Relaxed structures from a DFT study of the reaction Al(CH3)3(g) → Al(CH3)2* + CH3* (dissociative adsorption; Al(CH3)2 goes to the C atom and CH3 to the Si atom) at an atom of a step's edge and a top atom bonded to it (bare Si and bare C) on otherwise H-covered 4H-SiC(000-1) with bilayer steps

They can include metastable forms and reference structures, such as a clean host or a free molecule. Learned potentials proposed many of the starting structures, and made any amorphous part.

A slab (AlC83H79Si80), relaxed in r2SCAN+rVV10 with the first 96 atoms held:
243
Lattice="12.2996 0 0 0 21.3035 0 0 0 25" pbc="T T F"
H 0 0 6
H 3.075 0 6
H 6.15 0 6
H 9.225 0 6
H 1.537 2.663 6
H 4.612 2.663 6
H 7.687 2.663 6
H 10.762 2.663 6
H 0 5.326 6
H 3.075 5.326 6
H 6.15 5.326 6
H 9.225 5.326 6
H 1.537 7.989 6
H 4.612 7.989 6
H 7.687 7.989 6
H 10.762 7.989 6
H 0 10.652 6
H 3.075 10.652 6
H 6.15 10.652 6
H 9.225 10.652 6
H 1.537 13.315 6
H 4.612 13.315 6
H 7.687 13.315 6
H 10.762 13.315 6
H 0 15.978 6
H 3.075 15.978 6
H 6.15 15.978 6
H 9.225 15.978 6
H 1.537 18.641 6
H 4.612 18.641 6
H 7.687 18.641 6
H 10.762 18.641 6
Si 0 0 7.49
Si 3.075 0 7.49
Si 6.15 0 7.49
Si 9.225 0 7.49
Si 1.537 2.663 7.49
Si 4.612 2.663 7.49
Si 7.687 2.663 7.49
Si 10.762 2.663 7.49
Si 0 5.326 7.49
Si 3.075 5.326 7.49
Si 6.15 5.326 7.49
Si 9.225 5.326 7.49
Si 1.537 7.989 7.49
Si 4.612 7.989 7.49
Si 7.687 7.989 7.49
Si 10.762 7.989 7.49
Si 0 10.652 7.49
Si 3.075 10.652 7.49
Si 6.15 10.652 7.49
Si 9.225 10.652 7.49
Si 1.537 13.315 7.49
Si 4.612 13.315 7.49
Si 7.687 13.315 7.49
Si 10.762 13.315 7.49
Si 0 15.978 7.49
Si 3.075 15.978 7.49
Si 6.15 15.978 7.49
Si 9.225 15.978 7.49
Si 1.537 18.641 7.49
Si 4.612 18.641 7.49
Si 7.687 18.641 7.49
Si 10.762 18.641 7.49
C 0 1.775 8.117
C 3.075 1.775 8.117
C 6.15 1.775 8.117
C 9.225 1.775 8.117
C 1.537 4.438 8.117
C 4.612 4.438 8.117
C 7.687 4.438 8.117
C 10.762 4.438 8.117
C 0 7.101 8.117
C 3.075 7.101 8.117
C 6.15 7.101 8.117
C 9.225 7.101 8.117
C 1.537 9.764 8.117
C 4.612 9.764 8.117
C 7.687 9.764 8.117
C 10.762 9.764 8.117
C 0 12.427 8.117
C 3.075 12.427 8.117
C 6.15 12.427 8.117
C 9.225 12.427 8.117
C 1.537 15.09 8.117
C 4.612 15.09 8.117
C 7.687 15.09 8.117
C 10.762 15.09 8.117
C 0 17.753 8.117
C 3.075 17.753 8.117
C 6.15 17.753 8.117
C 9.225 17.753 8.117
C 1.537 20.416 8.117
C 4.612 20.416 8.117
C 7.687 20.416 8.117
C 10.762 20.416 8.117
Si 0 1.778 10.003
Si 3.075 1.778 10.003
Si 6.149 1.777 10.003
Si 9.225 1.778 10.003
Si 1.537 4.441 9.999
Si 4.611 4.44 10
Si 7.687 4.438 10
Si 10.763 4.439 9.999
Si 0.001 7.103 10
Si 3.07 7.109 10.002
Si 6.148 7.095 10
Si 9.229 7.101 9.998
Si 1.535 9.762 9.999
Si 4.582 9.773 9.992
Si 7.711 9.768 9.99
Si 10.77 9.761 9.999
Si 0.002 12.422 9.999
Si 3.073 12.423 10.003
Si 6.144 12.423 9.999
Si 9.231 12.426 9.997
Si 1.538 15.088 10.009
Si 4.612 15.088 10.008
Si 7.687 15.088 10.009
Si 10.765 15.088 10.009
Si 0.001 17.745 10.016
Si 3.075 17.745 10.016
Si 6.15 17.745 10.016
Si 9.225 17.745 10.015
Si 1.538 20.421 9.987
Si 4.612 20.421 9.987
Si 7.687 20.421 9.987
Si 10.762 20.421 9.987
C 1.538 0.889 10.591
C 4.612 0.889 10.591
C 7.687 0.889 10.591
C 10.762 0.889 10.591
C 0 3.554 10.591
C 3.075 3.556 10.592
C 6.149 3.555 10.592
C 9.224 3.555 10.592
C 1.537 6.215 10.582
C 4.613 6.221 10.587
C 7.686 6.22 10.587
C 10.762 6.215 10.582
C 0 8.872 10.631
C 3.07 8.878 10.625
C 6.148 8.883 10.63
C 9.229 8.871 10.626
C 1.535 11.531 10.627
C 4.611 11.533 10.643
C 7.69 11.535 10.627
C 10.763 11.531 10.63
C 0 14.192 10.629
C 3.075 14.195 10.625
C 6.15 14.192 10.63
C 9.226 14.193 10.629
C 0 19.536 10.568
C 3.075 19.536 10.568
C 6.15 19.536 10.568
C 9.225 19.536 10.568
C 1.538 16.864 10.665
C 4.613 16.864 10.665
C 7.687 16.864 10.665
C 10.763 16.865 10.665
H 1.538 0.883 11.692
H 4.612 0.883 11.692
H 7.687 0.883 11.692
H 10.762 0.883 11.692
H 0.001 3.558 11.692
H 3.074 3.559 11.693
H 6.149 3.555 11.693
H 9.226 3.557 11.693
H 1.537 6.201 11.682
H 4.606 6.207 11.689
H 7.691 6.204 11.688
H 10.764 6.198 11.682
H 0 19.582 11.662
H 3.075 19.582 11.662
H 6.15 19.582 11.662
H 9.225 19.582 11.662
Si 6.104 9.183 12.428
Si 0.009 8.86 12.516
Si 3.086 8.861 12.521
Si 9.238 8.854 12.502
Si 1.538 11.504 12.519
Si 7.697 11.54 12.511
Si 10.771 11.507 12.522
Si 0.003 14.165 12.52
Si 3.077 14.163 12.512
Si 6.147 14.167 12.52
Si 9.227 14.172 12.518
Si 4.603 11.499 12.558
Si 1.539 16.834 12.568
Si 4.613 16.835 12.568
Si 7.687 16.836 12.567
Si 10.764 16.837 12.567
H 3.063 7.439 12.954
H 0 7.456 13.03
H 9.226 7.456 13.028
C 1.542 9.727 13.116
C 7.693 9.714 13.113
C 10.762 9.727 13.119
C 0.003 12.389 13.117
C 3.068 12.39 13.109
C 6.153 12.386 13.123
C 9.233 12.389 13.12
C 1.541 15.039 13.114
C 4.612 15.04 13.115
C 7.687 15.04 13.116
C 10.765 15.042 13.117
C 4.601 9.7 13.213
C 0.002 17.591 13.315
C 3.076 17.592 13.315
C 6.15 17.592 13.315
C 9.225 17.592 13.314
H 0.004 18.682 13.302
H 3.076 18.683 13.302
H 6.15 18.682 13.302
H 9.225 18.683 13.301
H 1.554 9.731 14.214
H 10.76 9.725 14.219
H 7.64 9.753 14.205
H 0.012 12.393 14.218
H 3.057 12.398 14.205
H 6.163 12.389 14.224
H 9.228 12.397 14.22
H 1.546 15.023 14.215
H 4.606 15.023 14.215
H 7.687 15.029 14.216
H 10.765 15.031 14.217
H 0.002 17.293 14.372
H 3.076 17.293 14.372
H 6.15 17.293 14.372
H 9.225 17.294 14.371
H 4.085 6.962 15.264
H 2.53 7.767 15.401
Al 4.53 9.546 15.35
C 3.579 7.828 15.707
H 6.972 8.608 15.874
H 2.523 11.222 15.902
H 6.961 10.369 16.061
H 4.068 12.065 16.06
C 6.351 9.462 16.168
C 3.575 11.093 16.181
H 3.592 7.673 16.794
H 6.183 9.35 17.246
H 3.576 10.892 17.261
